Relaxed crystal structures

SrMn4O8 (C2/m), relaxed in r2SCAN+U:
{"group": "C2/m", "cell": {"a": 10.613, "b": 5.684, "c": 7.637, "beta": 128.12}, "sites": [["Sr", "2a", 0, 0, 0], ["Mn", "4h", 0, 0.2515, 0.5], ["Mn", "4i", 0.2589, 0, 0.5158], ["O", "4i", 0.0269, 0, 0.3559], ["O", "4i", 0.4806, 0, 0.6529], ["O", "8j", 0.2309, 0.2414, 0.3192]]}

PrMnO4 (I41/amd), relaxed in r2SCAN+U:
{"group": "I4_1/amd", "origin": 2, "cell": {"a": 7.378, "c": 6.425}, "sites": [["Pr", "4a", 0, 0.75, 0.125], ["Mn", "4b", 0, 0.25, 0.375], ["O", "16h", 0, 0.0736, 0.2073]]}

Mn3(AsO4)2 (P21/c), relaxed in r2SCAN+U:
{"group": "P2_1/c", "cell": {"a": 6.226, "b": 5.063, "c": 10.904, "beta": 88.3}, "sites": [["Mn", "2a", 0, 0, 0], ["Mn", "4e", 0.2631, 0.9893, 0.2778], ["As", "4e", 0.2429, 0.4363, 0.0976], ["O", "4e", 0.2247, 0.767, 0.1046], ["O", "4e", 0.2436, 0.1845, 0.4529], ["O", "4e", 0.0243, 0.2701, 0.1619], ["O", "4e", 0.4415, 0.3123, 0.1823]]}

PrMnO4 (I41/amd), relaxed in r2SCAN:
{"group": "I4_1/amd", "origin": 2, "cell": {"a": 7.378, "c": 6.419}, "sites": [["Pr", "4a", 0, 0.75, 0.125], ["Mn", "4b", 0, 0.25, 0.375], ["O", "16h", 0, 0.0737, 0.2077]]}
